Relaxed surfaces of MgIn2Sn2Sb2 (R-3m)

Miller indices refer to the conventional cell with roughly a = 4.5 Å, c = 37.4 Å. A slab's termination, or an adsorbate's site, needn't be the most stable one. Unless it was free, the lattice is the bulk crystal's, which may come from another functional.

A (01-12) slab (8 In, 4 Mg, 8 Sb and 8 Sn atoms), relaxed in r2SCAN with the first 12 atoms held:
28
Lattice="4.4805 0 0 0 13.0148 0 0 0 28.6241" pbc="T T F"
Sn 0 12.488 11.415
In 2.24 8.46 11.918
In 0 2.241 11.976
Sn 2.24 11.228 12.479
Sb 0 6.9 12.921
Mg 2.24 4.965 13.848
Sb 0 3.029 14.776
Sn 2.24 11.716 15.218
In 0 7.688 15.721
In 2.24 1.47 15.779
Sn 0 10.457 16.282
Sb 2.24 6.129 16.724
In 2.24 4.373 7.507
Sb 0 6.053 7.501
Sn 2.24 1.694 8.423
Sn 0 12.986 8.54
Sb 2.24 8.471 9.009
In 0 10.183 8.961
Mg 0 5.58 10.273
Sb 2.24 3.6 10.803
Mg 0 4.338 17.597
Sb 2.24 1.743 18.632
In 0 0.049 19.035
Sn 0 10.291 19.157
In 2.24 7.191 19.474
Mg 2.24 3.883 20.326
Sb 0 5.39 20.341
Sn 2.24 9.666 20.83

A (01-12) slab (16 In, 8 Mg, 16 Sb and 16 Sn atoms), relaxed in r2SCAN with the first 24 atoms held:
56
Lattice="8.961 0 0 0 13.0148 0 0 0 29.61" pbc="T T F"
Sn 2.24 11.228 11.534
Sn 6.721 11.228 11.534
Sb 0 6.9 11.976
Sb 4.481 6.9 11.976
Mg 2.24 4.965 12.904
Mg 6.721 4.965 12.904
Sb 0 3.029 13.831
Sb 4.481 3.029 13.831
Sn 2.24 11.716 14.273
Sn 6.721 11.716 14.273
In 2.24 1.47 14.834
In 6.721 1.47 14.834
In 0 7.688 14.776
In 4.481 7.688 14.776
Sn 0 10.457 15.337
Sn 4.481 10.457 15.337
Sb 2.24 6.129 15.779
Sb 6.721 6.129 15.779
Mg 0 4.194 16.706
Mg 4.481 4.194 16.706
Sb 2.24 2.258 17.634
Sb 6.721 2.258 17.634
Sn 0 10.945 18.076
Sn 4.481 10.945 18.076
Sn 5.096 12.244 7.347
In 4.735 9.46 7.825
In 0.045 9.038 7.877
Sn 7.903 11.698 7.923
Sb 2.508 7.687 8.178
Sb 6.713 7.339 8.256
Mg 4.429 5.543 9.44
Mg 8.705 5.429 9.552
Sb 6.578 3.693 10.226
Sb 2.161 3.848 10.187
Sn 4.497 12.375 10.223
Sn 0.023 12.5 10.386
In 2.245 8.446 10.976
In 6.72 8.429 10.977
In 4.33 2.097 11.054
In 8.889 2.232 11.052
In 4.481 0.729 18.633
In 8.956 0.713 18.634
In 2.313 6.927 18.558
In 6.872 7.062 18.556
Sn 2.217 9.674 19.224
Sb 0.079 5.31 19.423
Sb 4.623 5.465 19.384
Sn 6.704 9.798 19.387
Mg 2.496 3.73 20.058
Mg 6.772 3.615 20.17
Sb 8.693 1.472 21.432
Sb 4.489 1.82 21.354
In 2.195 0.121 21.733
Sn 3.299 10.476 21.687
In 6.466 12.714 21.785
Sn 6.105 9.93 22.263

A (01-15) slab (8 In, 4 Mg, 8 Sb and 8 Sn atoms), relaxed in r2SCAN with the first 14 atoms held:
28
Lattice="4.4805 0 0 2.2403 14.3009 0 0 0 26.5864" pbc="T T F"
In 2.24 6.646 10.631
Sb 4.481 4.876 11.184
Sn 4.481 10.663 11.217
Mg 2.24 2.764 11.563
Sb 4.481 0.651 11.942
Sn 2.24 9.166 11.908
In 4.481 13.182 12.495
In 4.481 4.891 14.092
Sb 2.24 3.121 14.644
Sn 2.24 8.908 14.678
Mg 4.481 1.009 15.024
Sn 4.481 7.411 15.369
Sb 4.481 13.197 15.403
In 2.24 11.428 15.956
Sn 2.393 12.521 7.178
Sb 2.559 6.632 7.737
In 4.768 8.396 7.872
Mg 4.13 4.123 8.431
Sn 4.66 11.204 8.422
Sb 1.987 2.329 8.673
In 4.234 0.461 8.986
In 2.487 3.312 17.6
Sb 0.253 1.444 17.913
Sn 4.301 6.87 18.164
Mg 4.831 13.951 18.155
In 4.193 9.678 18.714
Sb 1.921 11.442 18.85
Sn 2.088 5.552 19.409

A (01-18) slab (16 In, 8 Mg, 16 Sb and 16 Sn atoms), relaxed in r2SCAN with the first 24 atoms held:
56
Lattice="8.961 0 0 0 16.4244 0 0 0 26.3935" pbc="T T F"
Sb 0 5.38 11.796
Sb 4.481 5.38 11.796
In 2.24 11.516 11.777
In 6.721 11.516 11.777
Mg 2.24 7.525 11.87
Mg 6.721 7.525 11.87
Sb 0 9.67 11.945
Sb 4.481 9.67 11.945
In 2.24 3.533 11.963
In 6.721 3.533 11.963
Sn 0 15.319 13.197
Sn 4.481 15.319 13.197
Sn 2.24 13.71 13.557
Sn 6.721 13.71 13.557
Sb 2.24 2.935 14.809
Sb 6.721 2.935 14.809
In 0 9.072 14.79
In 4.481 9.072 14.79
Mg 0 5.08 14.883
Mg 4.481 5.08 14.883
In 0 1.089 14.976
In 4.481 1.089 14.976
Sb 2.24 7.225 14.958
Sb 6.721 7.225 14.958
Sn 3.013 3.081 7.57
Sn 5.948 3.081 7.57
Sn 0 2.962 7.741
In 0 5.632 8.931
In 4.481 5.588 8.904
Sb 2.237 7.499 8.886
Sb 6.724 7.499 8.886
Sb 2.19 11.952 8.897
Sb 6.771 11.952 8.897
Mg 0 9.364 9.104
Mg 4.481 9.233 9.16
In 4.481 13.599 9.248
In 0 13.715 9.255
Sn 2.282 1.516 9.95
Sn 6.679 1.516 9.95
Sn 4.481 16.186 10.465
Sn 0 16.293 10.467
Sn 2.103 12.597 16.222
Sn 6.858 12.597 16.222
Sn 4.481 11.094 16.804
Sn 0 10.857 17.069
In 2.259 15.224 17.389
In 6.702 15.224 17.389
Mg 1.863 3.281 17.639
Mg 7.098 3.281 17.639
Sb 4.481 0.495 17.802
Sb 0 0.59 17.819
Sb 4.481 4.594 17.818
In 2.59 6.934 17.819
In 6.371 6.934 17.819
Sb 0 5.447 17.912
Sn 4.481 8.991 18.905

A (10-14) slab (16 In, 8 Mg, 16 Sb and 16 Sn atoms), relaxed in r2SCAN with the first 22 atoms held:
56
Lattice="8.961 0 0 0 13.7644 0 0 0 28.7228" pbc="T T F"
Sn 0 13.266 11.772
Sn 4.481 13.266 11.772
Sb 2.24 7.983 12.519
Sb 6.721 7.983 12.519
Sb 0 4.323 12.608
Sb 4.481 4.323 12.608
Sn 2.24 12.804 13.355
Sn 6.721 12.804 13.355
In 2.24 3.578 14.306
In 6.721 3.578 14.306
Mg 0 6.882 14.361
Mg 4.481 6.882 14.361
In 2.24 10.187 14.417
In 6.721 10.187 14.417
Sn 2.24 0.96 15.368
Sn 6.721 0.96 15.368
Sb 0 9.442 16.115
Sb 4.481 9.442 16.115
Sb 2.24 5.781 16.204
Sb 6.721 5.781 16.204
Sn 0 0.498 16.951
Sn 4.481 0.498 16.951
Sn 2.258 11.387 7.861
Sn 6.703 11.387 7.861
In 2.363 8.54 8.104
In 6.598 8.54 8.104
Mg 0 4.254 8.362
Sb 0 6.982 8.636
Sb 4.481 6.694 8.787
Sb 2.253 2.85 9.033
Sb 6.708 2.85 9.033
Sn 0 11.355 9.668
Sn 4.481 11.38 9.682
Mg 2.374 5.306 10.632
Mg 6.587 5.306 10.632
In 0 2.111 10.67
In 4.481 2.16 10.677
In 0 8.805 10.945
In 4.481 8.778 10.878
In 0 4.986 17.845
In 4.481 4.96 17.778
In 0 11.604 18.046
Mg 2.107 8.459 18.091
Mg 6.854 8.459 18.091
In 4.481 11.653 18.053
Sn 0 2.385 19.041
Sn 4.481 2.409 19.055
Sb 2.228 10.914 19.69
Sb 6.733 10.914 19.69
Sb 0 7.071 19.936
Sb 4.481 6.783 20.087
Mg 4.481 9.511 20.361
In 2.117 5.225 20.619
In 6.844 5.225 20.619
Sn 2.223 2.377 20.861
Sn 6.738 2.377 20.861

A (10-17) slab (8 In, 4 Mg, 8 Sb and 8 Sn atoms), relaxed in r2SCAN with the first 12 atoms held:
28
Lattice="4.4805 0 0 -2.2403 15.6418 0 0 0 26.0687" pbc="T T F"
Sn 2.24 1.166 10.629
In 0 12.172 10.747
Mg 2.24 8.944 11.452
In 0 5.715 12.158
Sn 0 1.08 12.276
Sb 2.24 11.838 12.57
Sb 0 8.296 13.498
Sn 0 3.412 13.793
In 2.24 14.418 13.911
Mg 0 11.19 14.616
In 2.24 7.961 15.322
Sn 2.24 3.326 15.44
Sb 0 4.126 7.207
Sn 2.24 13.828 7.327
In 2.24 11.094 8.227
Mg 0 6.53 8.628
In 2.24 3.475 8.82
Sn 0 14.443 9.005
Sb 0 9.517 9.232
Sb 2.24 6.118 10.457
Sb 0 14.015 15.611
Sb 2.24 10.617 16.837
Sn 2.24 5.691 17.064
In 2.24 1.017 17.249
Mg 2.24 13.604 17.441
In 0 9.04 17.842
Sn 0 6.305 18.742
Sb 0 0.366 18.861

A (1 0 -1 16) slab (24 In, 12 Mg, 24 Sb and 24 Sn atoms), relaxed in r2SCAN with the first 28 atoms held:
84
Lattice="8.961 0 0 0 24.3097 0 0 0 25.0061" pbc="T T F"
Sn 0 13.031 11.242
Sn 4.481 13.031 11.242
Sb 2.24 5.346 11.384
Sb 6.721 5.346 11.384
In 2.24 20.555 11.359
In 6.721 20.555 11.359
Mg 2.24 2.245 11.485
Mg 6.721 2.245 11.485
In 2.24 8.245 11.611
In 6.721 8.245 11.611
Sb 2.24 23.454 11.586
Sb 6.721 23.454 11.586
Sn 0 15.769 11.728
Sn 4.481 15.769 11.728
Sn 2.24 16.334 13.278
Sn 6.721 16.334 13.278
Sb 0 8.649 13.42
Sb 4.481 8.649 13.42
In 0 23.858 13.395
In 4.481 23.858 13.395
Mg 0 5.548 13.521
Mg 4.481 5.548 13.521
Sb 0 2.448 13.622
Sb 4.481 2.448 13.622
In 0 11.548 13.647
In 4.481 11.548 13.647
Sn 2.24 19.073 13.764
Sn 6.721 19.073 13.764
Sn 0.733 5.924 6.708
Sn 3.74 5.925 6.72
Sb 2.305 22.845 6.712
Sb 6.654 22.835 6.709
Sb 2.267 17.116 7.398
Sb 6.683 17.081 7.408
In 1.41 14.431 7.693
In 7.487 14.37 7.726
Mg 2.259 20.093 7.802
Mg 6.697 20.08 7.801
Sn 0.096 8.338 7.962
Sn 4.373 8.345 7.968
Mg 8.959 22.377 8.1
Mg 4.481 22.362 8.339
In 2.244 0.49 8.841
In 6.72 0.49 8.834
Sn 6.72 9.504 9.061
Sn 2.23 9.715 9.142
In 4.471 16.958 9.182
In 8.954 17.116 9.225
Sb 4.483 2.22 9.305
Sb 0 2.222 9.367
In 0.005 5.219 9.468
In 4.48 5.212 9.475
Sn 6.694 12.34 9.627
Sn 2.268 12.494 9.628
Sb 4.48 19.838 9.708
Sb 8.959 19.948 9.686
Sb 2.236 12.15 15.327
Sb 6.721 12.269 15.292
Sn 4.51 19.604 15.38
Sn 8.932 19.763 15.38
In 2.248 2.582 15.533
In 6.719 2.577 15.537
Sb 6.723 5.569 15.637
Sb 2.238 5.577 15.705
In 2.229 14.983 15.781
In 6.703 15.15 15.825
Sn 4.463 22.384 15.862
Sn 0.007 22.598 15.947
In 0.002 7.307 16.17
In 4.477 7.301 16.167
Mg 6.719 9.739 16.647
Mg 2.234 9.725 16.926
Sn 2.34 23.767 17.05
Sn 6.612 23.754 17.028
Mg 4.504 12.011 17.204
Mg 8.93 12.02 17.204
In 0.75 17.735 17.287
In 3.633 17.668 17.311
Sb 4.503 14.984 17.61
Sb 8.917 15.023 17.596
Sn 2.975 1.877 18.295
Sn 5.983 1.857 18.288
Sb 4.554 9.26 18.293
Sb 8.879 9.267 18.298
